Relaxed crystal structures

ThPuTe2 (Fm-3m), relaxed in r2SCAN:
{"group": "Fm-3m", "cell": {"a": 7.683}, "sites": [["Pu", "4a", 0, 0, 0], ["Th", "4b", 0.5, 0.5, 0.5], ["Te", "8c", 0.25, 0.25, 0.25]]}
